Relaxed surfaces of BaSrBi3 (Pnna)

Miller indices refer to the conventional cell with roughly a = 15.7 Å, b = 7.0 Å, c = 6.8 Å. A slab's termination, or an adsorbate's site, needn't be the most stable one. Unless it was free, the lattice is the bulk crystal's, which may come from another functional.

A (101) slab with H added as an adsorbate (8 Ba, 24 Bi, 1 H and 8 Sr atoms), relaxed in RPBE with the first 30 atoms held:
41
Lattice="7.1315 0 0 0 17.3858 0 0 0 27.4475" pbc="T T F"
Bi 3.616 5.114 6.589
Bi 7.081 13.807 6.589
Sr 5.263 2.18 7.836
Sr 5.434 10.873 7.836
Bi 3.406 7.93 7.853
Bi 0.16 16.623 7.853
Bi 1.801 2.968 7.966
Bi 1.764 11.661 7.966
Ba 0.006 6.163 8.091
Ba 3.56 14.856 8.091
Bi 5.266 8.545 10.41
Bi 5.432 17.238 10.41
Ba 3.536 5.182 10.511
Ba 0.029 13.875 10.511
Sr 1.828 0.706 10.847
Sr 1.738 9.399 10.847
Bi 6.61 3.313 10.866
Bi 4.087 12.006 10.866
Bi 0.439 6.221 11.991
Bi 3.127 14.914 11.991
Bi 4.004 2.472 12.957
Bi 6.693 11.165 12.957
Bi 3.044 5.38 14.082
Sr 5.394 7.987 14.1
Bi 0.521 14.073 14.082
Sr 5.304 16.68 14.1
Ba 7.102 3.511 14.437
Ba 3.595 12.204 14.437
Bi 1.7 0.148 14.537
Bi 1.866 8.841 14.537
Ba 0.119 11.224 16.896
Bi 5.615 14.394 16.866
Bi 6.875 0.714 16.996
Bi 5.27 5.761 16.952
Sr 1.653 6.461 17.094
Bi 3.769 9.437 17.091
Ba 3.45 2.23 17.189
Sr 2.231 15.538 17.372
H 3.209 0.02 18.281
Bi 7.028 3.535 18.283
Bi 3.734 12.292 18.27

A (101) slab with H added as an adsorbate (8 Ba, 24 Bi, 1 H and 8 Sr atoms), relaxed in RPBE with the first 30 atoms held:
41
Lattice="7.1315 0 0 0 17.3858 0 0 0 27.4475" pbc="T T F"
Bi 3.616 5.114 6.589
Bi 7.081 13.807 6.589
Sr 5.263 2.18 7.836
Sr 5.434 10.873 7.836
Bi 3.406 7.93 7.853
Bi 0.16 16.623 7.853
Bi 1.801 2.968 7.966
Bi 1.764 11.661 7.966
Ba 0.006 6.163 8.091
Ba 3.56 14.856 8.091
Bi 5.266 8.545 10.41
Bi 5.432 17.238 10.41
Ba 3.536 5.182 10.511
Ba 0.029 13.875 10.511
Sr 1.828 0.706 10.847
Sr 1.738 9.399 10.847
Bi 6.61 3.313 10.866
Bi 4.087 12.006 10.866
Bi 0.439 6.221 11.991
Bi 3.127 14.914 11.991
Bi 4.004 2.472 12.957
Bi 6.693 11.165 12.957
Bi 3.044 5.38 14.082
Sr 5.394 7.987 14.1
Bi 0.521 14.073 14.082
Sr 5.304 16.68 14.1
Ba 7.102 3.511 14.437
Ba 3.595 12.204 14.437
Bi 1.7 0.148 14.537
Bi 1.866 8.841 14.537
H 4.372 14.755 15.777
Ba 7.108 11.166 16.767
Ba 3.56 2.527 16.861
Bi 5.361 5.718 16.968
Bi 6.924 0.756 17.083
Sr 1.705 6.487 17.113
Bi 3.753 9.4 17.101
Sr 1.744 15.23 17.078
Bi 5.142 14.515 17.511
Bi 0.039 3.574 18.38
Bi 3.241 12.194 18.382

A (101) slab with H added as an adsorbate (8 Ba, 24 Bi, 1 H and 8 Sr atoms), relaxed in RPBE with the first 30 atoms held:
41
Lattice="7.1315 0 0 0 17.3858 0 0 0 27.4475" pbc="T T F"
Bi 3.616 5.114 6.589
Bi 7.081 13.807 6.589
Sr 5.263 2.18 7.836
Sr 5.434 10.873 7.836
Bi 3.406 7.93 7.853
Bi 0.16 16.623 7.853
Bi 1.801 2.968 7.966
Bi 1.764 11.661 7.966
Ba 0.006 6.163 8.091
Ba 3.56 14.856 8.091
Bi 5.266 8.545 10.41
Bi 5.432 17.238 10.41
Ba 3.536 5.182 10.511
Ba 0.029 13.875 10.511
Sr 1.828 0.706 10.847
Sr 1.738 9.399 10.847
Bi 6.61 3.313 10.866
Bi 4.087 12.006 10.866
Bi 0.439 6.221 11.991
Bi 3.127 14.914 11.991
Bi 4.004 2.472 12.957
Bi 6.693 11.165 12.957
Bi 3.044 5.38 14.082
Sr 5.394 7.987 14.1
Bi 0.521 14.073 14.082
Sr 5.304 16.68 14.1
Ba 7.102 3.511 14.437
Ba 3.595 12.204 14.437
Bi 1.7 0.148 14.537
Bi 1.866 8.841 14.537
Bi 5.64 14.42 16.72
Ba 3.567 2.535 16.858
Bi 5.314 5.719 16.936
Ba 7.117 11.12 16.925
Bi 6.954 0.723 17.093
Sr 1.677 6.508 17.123
Bi 3.72 9.378 17.12
Sr 1.98 15.184 17.055
Bi 0.057 3.577 18.313
Bi 3.142 12.101 18.458
H 1.477 11.456 19.152

A (101) slab with NH2 added as an adsorbate (8 Ba, 24 Bi, 2 H, 1 N and 8 Sr atoms), relaxed in RPBE with the first 30 atoms held:
43
Lattice="7.1315 0 0 0 17.3858 0 0 0 27.4475" pbc="T T F"
Bi 3.616 5.114 6.589
Bi 7.081 13.807 6.589
Sr 5.263 2.18 7.836
Sr 5.434 10.873 7.836
Bi 3.406 7.93 7.853
Bi 0.16 16.623 7.853
Bi 1.801 2.968 7.966
Bi 1.764 11.661 7.966
Ba 0.006 6.163 8.091
Ba 3.56 14.856 8.091
Bi 5.266 8.545 10.41
Bi 5.432 17.238 10.41
Ba 3.536 5.182 10.511
Ba 0.029 13.875 10.511
Sr 1.828 0.706 10.847
Sr 1.738 9.399 10.847
Bi 6.61 3.313 10.866
Bi 4.087 12.006 10.866
Bi 0.439 6.221 11.991
Bi 3.127 14.914 11.991
Bi 4.004 2.472 12.957
Bi 6.693 11.165 12.957
Bi 3.044 5.38 14.082
Sr 5.394 7.987 14.1
Bi 0.521 14.073 14.082
Sr 5.304 16.68 14.1
Ba 7.102 3.511 14.437
Ba 3.595 12.204 14.437
Bi 1.7 0.148 14.537
Bi 1.866 8.841 14.537
Ba 0.11 11.219 16.892
Bi 5.597 14.379 16.866
Bi 6.863 0.734 16.977
Bi 5.266 5.776 16.958
Sr 1.652 6.459 17.091
Bi 3.769 9.428 17.091
Ba 3.44 2.194 17.271
Sr 2.188 15.52 17.412
Bi 7.015 3.55 18.287
Bi 3.719 12.274 18.279
N 3.157 17.38 18.787
H 4.044 17.109 19.231
H 2.547 0.237 19.579

A (101) slab with NH2 added as an adsorbate (8 Ba, 24 Bi, 2 H, 1 N and 8 Sr atoms), relaxed in RPBE with the first 30 atoms held:
43
Lattice="7.1315 0 0 0 17.3858 0 0 0 27.4475" pbc="T T F"
Bi 3.616 5.114 6.589
Bi 7.081 13.807 6.589
Sr 5.263 2.18 7.836
Sr 5.434 10.873 7.836
Bi 3.406 7.93 7.853
Bi 0.16 16.623 7.853
Bi 1.801 2.968 7.966
Bi 1.764 11.661 7.966
Ba 0.006 6.163 8.091
Ba 3.56 14.856 8.091
Bi 5.266 8.545 10.41
Bi 5.432 17.238 10.41
Ba 3.536 5.182 10.511
Ba 0.029 13.875 10.511
Sr 1.828 0.706 10.847
Sr 1.738 9.399 10.847
Bi 6.61 3.313 10.866
Bi 4.087 12.006 10.866
Bi 0.439 6.221 11.991
Bi 3.127 14.914 11.991
Bi 4.004 2.472 12.957
Bi 6.693 11.165 12.957
Bi 3.044 5.38 14.082
Sr 5.394 7.987 14.1
Bi 0.521 14.073 14.082
Sr 5.304 16.68 14.1
Ba 7.102 3.511 14.437
Ba 3.595 12.204 14.437
Bi 1.7 0.148 14.537
Bi 1.866 8.841 14.537
Bi 5.49 14.325 16.818
Ba 3.565 2.554 16.868
Ba 0.068 11.15 16.853
Bi 5.35 5.803 17.006
Bi 6.933 0.771 17.054
Sr 1.717 6.522 17.12
Bi 3.73 9.375 17.062
Sr 1.882 15.258 17.348
Bi 0.038 3.58 18.3
Bi 3.523 12.387 18.354
N 2.698 14.557 19.568
H 3.556 14.858 20.041
H 2.094 14.217 20.325

A (101) slab (8 Ba, 24 Bi and 8 Sr atoms), relaxed in RPBE with the first 30 atoms held:
40
Lattice="7.1315 0 0 0 17.3858 0 0 0 27.4475" pbc="T T F"
Bi 3.616 5.114 6.589
Bi 7.081 13.807 6.589
Sr 5.263 2.18 7.836
Sr 5.434 10.873 7.836
Bi 3.406 7.93 7.853
Bi 0.16 16.623 7.853
Bi 1.801 2.968 7.966
Bi 1.764 11.661 7.966
Ba 0.006 6.163 8.091
Ba 3.56 14.856 8.091
Bi 5.266 8.545 10.41
Bi 5.432 17.238 10.41
Ba 3.536 5.182 10.511
Ba 0.029 13.875 10.511
Sr 1.828 0.706 10.847
Sr 1.738 9.399 10.847
Bi 6.61 3.313 10.866
Bi 4.087 12.006 10.866
Bi 0.439 6.221 11.991
Bi 3.127 14.914 11.991
Bi 4.004 2.472 12.957
Bi 6.693 11.165 12.957
Bi 3.044 5.38 14.082
Sr 5.394 7.987 14.1
Bi 0.521 14.073 14.082
Sr 5.304 16.68 14.1
Ba 7.102 3.511 14.437
Ba 3.595 12.204 14.437
Bi 1.7 0.148 14.537
Bi 1.866 8.841 14.537
Ba 3.573 2.53 16.887
Ba 7.127 11.234 16.859
Bi 5.368 5.718 16.979
Bi 5.315 14.437 17.004
Bi 6.99 0.774 17.103
Sr 1.709 6.523 17.112
Bi 3.732 9.467 17.09
Sr 1.865 15.208 17.114
Bi 0.071 3.592 18.359
Bi 3.507 12.277 18.363
